Relaxed structures: Amm2 BaTiO3(100) on P63/mmc MoSe2(0001)

3 cells of BaTiO3(100) on 5 of MoSe2(0001), with [010] along [1-100]; the film is strained by +1.1% and −2.9% in the plane and +0.9% along its normal. The learned potential PET-MAD placed the film on the substrate, for up to three pairs of terminations. DFT then relaxed up to 6 Å on each side of the interface, with the rest of the substrate held and the rest of the film rigid, and the same atoms of each slab alone.

The interface (15 Ba, 20 Mo, 45 O, 40 Se and 15 Ti atoms), relaxed in r2SCAN+rVV10:
135
Lattice="0 5.733 0 -8.2749 -2.8665 0 0 0 57.6" pbc="T T F"
Se -6.615 -1.911 6.693
Se -8.27 0.955 6.693
Se -4.96 0.955 6.693
Se -1.65 0.955 6.693
Se -3.305 3.822 6.693
Mo -8.272 -0.956 8.348
Mo -4.962 -0.956 8.348
Mo -6.617 1.91 8.348
Mo -3.307 1.91 8.348
Mo -1.652 4.777 8.348
Se -6.617 -1.912 9.997
Se -8.273 0.954 9.997
Se -4.963 0.954 9.997
Se -1.653 0.954 9.997
Se -3.308 3.821 9.997
Se -4.965 -0.956 13.281
Se -6.62 1.911 13.281
Se -3.31 1.911 13.281
Se 0 1.911 13.281
Se -1.655 4.777 13.281
Mo -6.62 -1.911 14.941
Mo -4.965 0.956 14.941
Mo -1.655 0.956 14.941
Mo -3.31 3.822 14.941
Mo 0 3.822 14.941
Se -4.965 -0.956 16.6
Se -6.62 1.911 16.6
Se -3.31 1.911 16.6
Se 0 1.911 16.6
Se -1.655 4.777 16.6
Se -6.62 -1.911 19.844
Se -4.965 0.956 19.844
Se -1.655 0.956 19.844
Se -3.31 3.822 19.844
Se 0 3.822 19.844
Mo -4.965 -0.956 21.504
Mo -6.62 1.911 21.504
Mo -3.31 1.911 21.504
Mo 0 1.911 21.504
Mo -1.655 4.777 21.504
Se -6.62 -1.911 23.163
Se -4.965 0.956 23.163
Se -1.655 0.956 23.163
Se -3.31 3.822 23.163
Se 0 3.822 23.163
Se -4.982 -0.958 26.387
Se -6.634 1.908 26.389
Se -3.325 1.908 26.384
Se -0.013 1.909 26.385
Se -1.67 4.774 26.385
Mo -6.636 -1.912 28.045
Mo -4.977 0.953 28.045
Mo -1.669 0.954 28.041
Mo -3.326 3.819 28.042
Mo -0.016 3.818 28.044
Se -4.979 -0.963 29.701
Se -6.634 1.901 29.697
Se -3.316 1.913 29.697
Se -0.021 1.907 29.702
Se -1.675 4.783 29.693
Ba -6.861 -2.33 32.963
O -6.867 0.468 32.957
Ba -4.103 0.525 32.967
O -1.35 0.481 32.957
O -4.108 3.342 32.956
Ba -1.344 3.383 32.969
Ti -6.855 0.555 34.846
Ti -1.339 0.552 34.845
Ti -4.098 3.42 34.845
O -8.251 -0.964 34.878
O -5.481 -0.96 34.876
O -8.24 1.907 34.871
O -5.493 1.903 34.873
O -2.724 1.906 34.876
O -2.734 4.769 34.874
Ba -6.847 -2.357 36.907
O -6.878 0.485 36.919
Ba -4.088 0.509 36.907
O -1.361 0.483 36.92
O -4.12 3.35 36.92
Ba -1.331 3.375 36.907
O -2.79 -0.966 38.894
O -5.539 -0.935 38.894
Ti -6.768 0.516 38.891
Ti -1.252 0.516 38.891
O -5.549 1.9 38.894
O -2.78 1.931 38.894
O -0.032 1.9 38.894
Ti -4.01 3.383 38.891
O -0.022 4.798 38.894
Ba -6.832 -2.362 40.896
O -6.887 0.488 40.898
Ba -4.074 0.504 40.896
O -1.37 0.488 40.898
O -4.129 3.354 40.898
Ba -1.316 3.371 40.896
O -2.79 -0.966 42.9
O -5.539 -0.935 42.9
Ti -6.768 0.516 42.897
Ti -1.252 0.516 42.897
O -5.549 1.9 42.9
O -2.78 1.931 42.9
O -0.032 1.9 42.9
Ti -4.01 3.383 42.897
O -0.022 4.798 42.9
Ba -6.832 -2.362 44.902
O -6.887 0.488 44.904
Ba -4.074 0.504 44.902
O -1.37 0.488 44.904
O -4.129 3.354 44.904
Ba -1.316 3.371 44.902
O -5.538 -0.916 46.893
Ti -6.765 0.5 46.874
Ti -1.249 0.5 46.874
O -5.54 1.898 46.892
O -0.023 1.898 46.892
O -2.78 1.95 46.893
Ti -4.007 3.367 46.874
O -2.781 4.765 46.892
O -0.021 4.817 46.893
O -6.893 0.493 48.893
O -1.376 0.493 48.893
O -4.134 3.359 48.893
Ba -4.077 0.497 48.967
Ba -6.835 3.363 48.967
Ba -1.319 3.363 48.967
Ti -6.759 0.493 50.78
Ti -1.242 0.493 50.78
Ti -4 3.36 50.78
O -2.832 -0.978 50.902
O -5.59 -0.9 50.904
O -5.591 1.889 50.902
O -0.074 1.889 50.902
O -2.832 1.967 50.904
O -0.074 4.833 50.904

The strained slab of Amm2 BaTiO3(100) alone (15 Ba, 45 O and 15 Ti atoms), relaxed in r2SCAN+rVV10:
75
Lattice="0 5.733 0 -8.2749 -2.8665 0 0 0 32" pbc="T T F"
O -6.864 0.47 7.018
O -1.347 0.47 7.018
O -4.106 3.336 7.018
Ba -6.859 -2.346 7.056
Ba -4.101 0.521 7.056
Ba -1.343 3.387 7.056
O -8.248 -0.969 8.941
O -5.479 -0.965 8.94
Ti -6.855 0.549 8.924
Ti -1.338 0.549 8.924
O -8.237 1.901 8.94
O -5.49 1.898 8.941
O -2.72 1.902 8.94
Ti -4.096 3.415 8.924
O -2.732 4.764 8.941
Ba -6.845 -2.363 10.988
O -6.875 0.479 10.973
Ba -4.087 0.504 10.988
O -1.358 0.479 10.973
O -4.116 3.345 10.973
Ba -1.329 3.37 10.987
O -5.537 -0.941 12.966
Ti -6.766 0.511 12.963
Ti -1.25 0.511 12.963
O -5.546 1.895 12.966
O -2.778 1.926 12.966
O -0.03 1.895 12.966
Ti -4.008 3.378 12.963
O -2.788 4.761 12.966
O -0.02 4.792 12.966
O -6.885 0.482 14.97
Ba -4.072 0.499 14.968
O -1.368 0.482 14.97
O -4.126 3.349 14.97
Ba -6.83 3.365 14.968
Ba -1.314 3.365 14.968
O -5.537 -0.941 16.972
Ti -6.766 0.511 16.969
Ti -1.25 0.511 16.969
O -5.546 1.895 16.972
O -2.778 1.926 16.972
O -0.03 1.895 16.972
Ti -4.008 3.378 16.969
O -2.788 4.761 16.972
O -0.02 4.792 16.972
O -6.885 0.482 18.976
Ba -4.072 0.499 18.974
O -1.368 0.482 18.976
O -4.126 3.349 18.976
Ba -6.83 3.365 18.974
Ba -1.314 3.365 18.974
Ti -6.763 0.495 20.946
Ti -1.246 0.495 20.946
Ti -4.005 3.362 20.946
O -5.536 -0.921 20.965
O -5.537 1.893 20.965
O -2.778 1.945 20.965
O -0.021 1.893 20.965
O -2.779 4.759 20.965
O -0.019 4.812 20.965
O -6.89 0.488 22.965
Ba -4.075 0.491 23.039
O -1.374 0.487 22.965
Ba -6.833 3.358 23.039
O -4.132 3.354 22.965
Ba -1.317 3.358 23.039
Ti -6.756 0.488 24.852
Ti -1.24 0.488 24.852
Ti -3.998 3.354 24.852
O -5.588 -0.905 24.976
O -5.588 1.884 24.975
O -0.072 1.884 24.975
O -2.83 1.961 24.976
O -2.83 4.75 24.975
O -0.071 4.828 24.976

The interface (15 Ba, 20 Mo, 45 O, 40 Se and 15 Ti atoms), relaxed in r2SCAN+rVV10:
135
Lattice="0 5.733 0 -8.2749 -2.8665 0 0 0 57.6" pbc="T T F"
Se -6.615 -1.911 6.891
Se -8.27 0.955 6.891
Se -4.96 0.955 6.891
Se -1.65 0.955 6.891
Se -3.305 3.822 6.891
Mo -8.272 -0.956 8.545
Mo -4.962 -0.956 8.545
Mo -6.617 1.91 8.545
Mo -3.307 1.91 8.545
Mo -1.652 4.777 8.545
Se -6.617 -1.912 10.194
Se -8.273 0.954 10.194
Se -4.963 0.954 10.194
Se -1.653 0.954 10.194
Se -3.308 3.821 10.194
Se -4.965 -0.956 13.479
Se -6.62 1.911 13.479
Se -3.31 1.911 13.479
Se 0 1.911 13.479
Se -1.655 4.777 13.479
Mo -6.62 -1.911 15.139
Mo -4.965 0.956 15.139
Mo -1.655 0.956 15.139
Mo -3.31 3.822 15.139
Mo 0 3.822 15.139
Se -4.965 -0.956 16.798
Se -6.62 1.911 16.798
Se -3.31 1.911 16.798
Se 0 1.911 16.798
Se -1.655 4.777 16.798
Se -6.62 -1.911 20.042
Se -4.965 0.956 20.042
Se -1.655 0.956 20.042
Se -3.31 3.822 20.042
Se 0 3.822 20.042
Mo -4.965 -0.956 21.702
Mo -6.62 1.911 21.702
Mo -3.31 1.911 21.702
Mo 0 1.911 21.702
Mo -1.655 4.777 21.702
Se -6.62 -1.911 23.361
Se -4.965 0.956 23.361
Se -1.655 0.956 23.361
Se -3.31 3.822 23.361
Se 0 3.822 23.361
Se -8.266 -0.971 26.62
Se -4.947 -0.976 26.589
Se -6.613 1.892 26.595
Se -3.286 1.892 26.613
Se -1.637 4.773 26.626
Mo -4.962 0.933 28.246
Mo -6.592 -1.932 28.252
Mo -8.251 0.941 28.273
Mo -1.638 0.944 28.292
Mo -3.305 3.809 28.261
Se -8.224 -0.97 29.925
Se -4.946 -0.969 29.914
Se -6.602 1.898 29.917
Se -3.33 1.9 29.908
Se -1.649 4.752 29.924
O -5.909 0.414 32.747
O -5.91 3.355 32.746
O -0.391 0.409 32.776
O -3.148 0.483 32.783
O -3.148 3.288 32.786
O -0.391 3.359 32.777
Ti -7.088 -0.98 32.86
Ti -4.316 1.886 32.868
Ti -1.567 4.751 32.851
O -7.216 -0.984 34.747
Ba -4.408 -0.981 34.687
Ba -7.166 1.885 34.681
Ba -1.647 1.884 34.691
O -4.468 1.883 34.752
O -1.705 4.75 34.77
Ti -7.095 -0.98 36.776
O -5.861 0.422 36.76
O -0.341 0.425 36.76
O -3.103 0.475 36.76
Ti -4.336 1.887 36.777
O -5.86 3.339 36.759
O -3.104 3.287 36.761
O -0.34 3.336 36.759
Ti -1.575 4.753 36.76
Ba -4.401 -0.975 38.749
Ba -7.16 1.891 38.749
Ba -1.643 1.891 38.749
O -7.214 -0.992 38.751
O -4.456 1.875 38.751
O -1.697 4.741 38.751
Ti -7.096 -0.963 40.751
O -5.876 0.421 40.754
O -0.359 0.421 40.754
O -3.107 0.452 40.754
Ti -4.337 1.904 40.751
O -5.866 3.319 40.754
O -3.117 3.288 40.754
O -0.349 3.319 40.754
Ti -1.579 4.77 40.751
O -7.214 -0.992 42.758
Ba -4.401 -0.975 42.756
Ba -7.16 1.891 42.756
O -4.456 1.875 42.758
Ba -1.643 1.891 42.756
O -1.697 4.741 42.758
Ti -7.096 -0.963 44.757
O -5.876 0.421 44.76
O -0.359 0.421 44.76
O -3.107 0.452 44.76
Ti -4.337 1.904 44.757
O -5.866 3.319 44.76
O -3.117 3.288 44.76
O -0.349 3.319 44.76
Ti -1.579 4.77 44.757
O -7.21 -0.99 46.742
Ba -4.411 -0.979 46.736
Ba -7.169 1.888 46.736
O -4.452 1.876 46.742
Ba -1.653 1.887 46.736
O -1.693 4.743 46.742
Ti -7.159 -0.984 48.797
O -5.829 0.437 48.784
O -0.312 0.437 48.784
O -3.07 0.453 48.785
Ti -4.401 1.883 48.797
O -5.829 3.32 48.785
O -3.07 3.303 48.784
O -0.312 3.32 48.785
Ti -1.642 4.749 48.797
O -7.204 -0.989 50.7
Ba -4.422 -0.983 50.661
Ba -7.181 1.883 50.661
O -4.446 1.878 50.7
Ba -1.664 1.883 50.661
O -1.688 4.744 50.7

The strained slab of Amm2 BaTiO3(100) alone (15 Ba, 45 O and 15 Ti atoms), relaxed in r2SCAN+rVV10:
75
Lattice="0 5.733 0 -8.2749 -2.8665 0 0 0 32" pbc="T T F"
O -5.795 0.547 7.03
O -3.077 0.549 7.034
O -0.279 0.548 7.029
O -5.834 3.416 7.034
O -3.037 3.415 7.03
O -0.318 3.416 7.035
Ti -7.193 -1.122 7.149
Ti -4.436 1.745 7.149
Ti -1.677 4.611 7.149
O -7.207 -0.982 9.033
Ba -4.425 -1.016 8.957
Ba -7.184 1.85 8.957
O -4.449 1.884 9.033
Ba -1.667 1.85 8.956
O -1.69 4.751 9.033
O -5.864 0.414 11.039
O -0.347 0.414 11.039
O -3.105 0.462 11.036
O -5.863 3.328 11.036
O -3.105 3.28 11.039
O -0.346 3.329 11.036
Ti -7.098 -1.002 11.052
Ti -4.339 1.865 11.051
Ti -1.581 4.732 11.051
O -7.216 -1.004 13.028
Ba -4.403 -0.988 13.027
Ba -7.162 1.879 13.027
O -4.458 1.862 13.028
Ba -1.645 1.879 13.027
O -1.699 4.729 13.028
Ti -7.098 -0.976 15.028
O -5.878 0.408 15.031
O -3.109 0.439 15.031
O -0.361 0.408 15.031
Ti -4.339 1.891 15.028
O -5.868 3.306 15.031
O -3.119 3.275 15.031
O -0.351 3.306 15.031
Ti -1.581 4.758 15.028
O -7.216 -1.004 17.035
Ba -4.403 -0.988 17.033
Ba -7.162 1.879 17.033
O -4.458 1.862 17.035
Ba -1.645 1.879 17.033
O -1.699 4.729 17.035
Ti -7.098 -0.976 19.034
O -5.878 0.408 19.037
O -3.109 0.439 19.037
O -0.361 0.408 19.037
Ti -4.339 1.891 19.034
O -5.868 3.306 19.037
O -3.119 3.275 19.037
O -0.351 3.306 19.037
Ti -1.581 4.758 19.034
O -7.212 -1.003 21.02
Ba -4.413 -0.992 21.014
Ba -7.171 1.875 21.014
O -4.454 1.863 21.02
Ba -1.655 1.875 21.014
O -1.695 4.73 21.02
Ti -7.161 -0.996 23.074
O -5.831 0.424 23.061
O -3.072 0.44 23.062
O -0.314 0.424 23.061
Ti -4.403 1.87 23.074
O -5.83 3.307 23.062
O -3.072 3.291 23.061
O -0.314 3.307 23.062
Ti -1.644 4.737 23.074
Ba -4.424 -0.996 24.938
Ba -7.183 1.87 24.938
Ba -1.666 1.87 24.938
O -7.206 -1.002 24.977
O -4.448 1.865 24.977
O -1.69 4.731 24.977
